Relaxed crystal structures

Ni(ClO4)2 (R-3), relaxed in r2SCAN+rVV10:
{"group": "R-3", "cell": {"a": 4.725, "c": 20.991}, "sites": [["Ni", "3a", 0, 0, 0], ["Cl", "6c", 0, 0, 0.2512], ["O", "6c", 0, 0, 0.1843], ["O", "18f", 0.3699, 0.0498, 0.0577]]}

FeMoO4Cl (P4/nmm), relaxed in r2SCAN+rVV10:
{"group": "P4/nmm", "origin": 2, "cell": {"a": 6.697, "c": 5.042}, "sites": [["Mo", "2a", 0.75, 0.25, 0], ["Fe", "2c", 0.25, 0.25, 0.2657], ["Cl", "2c", 0.25, 0.25, 0.7112], ["O", "8i", 0.25, 0.5374, 0.2065]]}

FeWO4Cl (P4/nmm), relaxed in r2SCAN+rVV10:
{"group": "P4/nmm", "origin": 2, "cell": {"a": 6.703, "c": 5.083}, "sites": [["W", "2a", 0.75, 0.25, 0], ["Fe", "2c", 0.25, 0.25, 0.2701], ["Cl", "2c", 0.25, 0.25, 0.7116], ["O", "8i", 0.25, 0.5367, 0.2066]]}

Sr4OsO6Cl (P-1), relaxed in r2SCAN+rVV10:
{"group": "P-1", "cell": {"a": 6.075, "b": 6.704, "c": 5.617, "alpha": 104.48, "beta": 102.21, "gamma": 94.61}, "sites": [["Os", "1a", 0, 0, 0], ["Cl", "1h", 0.5, 0.5, 0.5], ["Sr", "2i", 0.5738, 0.1079, 0.2955], ["Sr", "2i", 0.0979, 0.3336, 0.6778], ["O", "2i", 0.0783, 0.7323, 0.7963], ["O", "2i", 0.7261, 0.847, 0.0434], ["O", "2i", 0.8135, 0.0389, 0.6767]]}

Sr4OsO6Cl (P4/mmm), relaxed in r2SCAN+rVV10:
{"group": "P4/mmm", "cell": {"a": 5.47, "c": 7.351}, "sites": [["Os", "1a", 0, 0, 0], ["O", "4j", 0.2517, 0.2517, 0], ["O", "2g", 0, 0, 0.2697], ["Sr", "4i", 0, 0.5, 0.2194], ["Cl", "1d", 0.5, 0.5, 0.5]]}

Tc3O8Cl2 (C2/m), relaxed in r2SCAN+rVV10:
{"group": "C2/m", "cell": {"a": 14.665, "b": 5.728, "c": 5.412, "beta": 108.94}, "sites": [["Tc", "2a", 0, 0, 0], ["Tc", "4i", 0.6205, 0, 0.8155], ["Cl", "4i", 0.1415, 0, 0.346], ["O", "8j", 0.0525, 0.2492, 0.8305], ["O", "4i", 0.7277, 0, 0.0523], ["O", "4i", 0.6371, 0, 0.524]]}

Re2TcO8Cl2 (P-1), relaxed in r2SCAN+rVV10:
{"group": "P-1", "cell": {"a": 5.709, "b": 6.027, "c": 7.522, "alpha": 111.8, "beta": 109.61, "gamma": 90.56}, "sites": [["Re", "2i", 0.3783, 0.6003, 0.7711], ["Tc", "1a", 0, 0, 0], ["O", "2i", 0.1533, 0.7105, 0.8832], ["O", "2i", 0.2629, 0.5597, 0.5205], ["O", "2i", 0.3368, 0.1964, 0.1024], ["O", "2i", 0.4279, 0.3278, 0.7826], ["Cl", "2i", 0.1101, 0.9481, 0.3035]]}

ReTcO5Cl (P4/nmm), relaxed in r2SCAN+rVV10:
{"group": "P4/nmm", "origin": 2, "cell": {"a": 5.254, "c": 8.853}, "sites": [["Tc", "2c", 0.25, 0.25, 0.2309], ["Re", "2c", 0.25, 0.25, 0.8085], ["Cl", "2c", 0.25, 0.25, 0.493], ["O", "2c", 0.25, 0.25, 0.0068], ["O", "8j", 0.5057, 0.5057, 0.2207]]}

WTcO4Cl2 (I4/mmm), relaxed in r2SCAN+rVV10:
{"group": "I4/mmm", "cell": {"a": 5.307, "c": 9.689}, "sites": [["Tc", "2a", 0, 0, 0], ["W", "2b", 0, 0, 0.5], ["Cl", "4e", 0, 0, 0.2494], ["O", "8h", 0.2522, 0.2522, 0]]}

MoTcO4Cl2 (P21/m), relaxed in r2SCAN+rVV10:
{"group": "P2_1/m", "cell": {"a": 6.818, "b": 6.819, "c": 7.602, "beta": 108.54}, "sites": [["Tc", "2e", 0.302, 0.25, 0.1544], ["Mo", "2e", 0.7511, 0.25, 0.0011], ["Cl", "2e", 0.4168, 0.25, 0.468], ["Cl", "2e", 0.1773, 0.25, 0.826], ["O", "2e", 0.5889, 0.25, 0.1422], ["O", "2e", 0.0097, 0.25, 0.1515], ["O", "4f", 0.2992, 0.5412, 0.1446]]}

MoReO4Cl2 (P21/m), relaxed in r2SCAN+rVV10:
{"group": "P2_1/m", "cell": {"a": 6.798, "b": 6.792, "c": 7.65, "beta": 108.32}, "sites": [["Re", "2e", 0.304, 0.25, 0.1588], ["Mo", "2e", 0.751, 0.25, 0.0013], ["Cl", "2e", 0.4169, 0.25, 0.4713], ["Cl", "2e", 0.1804, 0.25, 0.8307], ["O", "2e", 0.5866, 0.25, 0.1423], ["O", "2e", 0.012, 0.25, 0.15], ["O", "4f", 0.2995, 0.5386, 0.1437]]}

VTc3O8Cl4 (Pm), relaxed in r2SCAN+rVV10:
{"group": "Pm", "cell": {"a": 6.705, "b": 6.679, "c": 7.599, "beta": 110.35}, "sites": [["Tc", "1a", 0.302, 0, 0.152], ["Tc", "1b", 0.6858, 0.5, 0.8487], ["Tc", "1b", 0.2404, 0.5, -0.0046], ["V", "1a", 0.7447, 0, 0.0031], ["Cl", "1a", 0.43, 0, 0.4696], ["Cl", "1a", 0.1684, 0, 0.8199], ["Cl", "1b", 0.5581, 0.5, 0.5307], ["Cl", "1b", 0.8266, 0.5, 0.1795], ["O", "1a", 0.5879, 0, 0.1394], ["O", "1a", 0.008, 0, 0.1432], ["O", "2c", 0.2997, 0.2941, 0.1452], ["O", "1b", 0.3935, 0.5, 0.8521], ["O", "1b", 0.9776, 0.5, 0.8429], ["O", "2c", 0.6903, 0.2101, 0.8631]]}

V2TcO6Cl2 (P-3m1), relaxed in r2SCAN+rVV10:
{"group": "P-3m1", "cell": {"a": 5.548, "c": 6.682}, "sites": [["V", "2d", "1/3", "2/3", 0.2504], ["Tc", "1a", 0, 0, 0], ["O", "6i", 0.1685, 0.8315, 0.1647], ["Cl", "2d", "1/3", "2/3", 0.5769]]}

V2ReO6Cl2 (P-3m1), relaxed in r2SCAN+rVV10:
{"group": "P-3m1", "cell": {"a": 5.49, "c": 6.694}, "sites": [["Re", "1a", 0, 0, 0], ["V", "2d", "1/3", "2/3", 0.2564], ["Cl", "2d", "1/3", "2/3", 0.5854], ["O", "6i", 0.1675, 0.8325, 0.16]]}
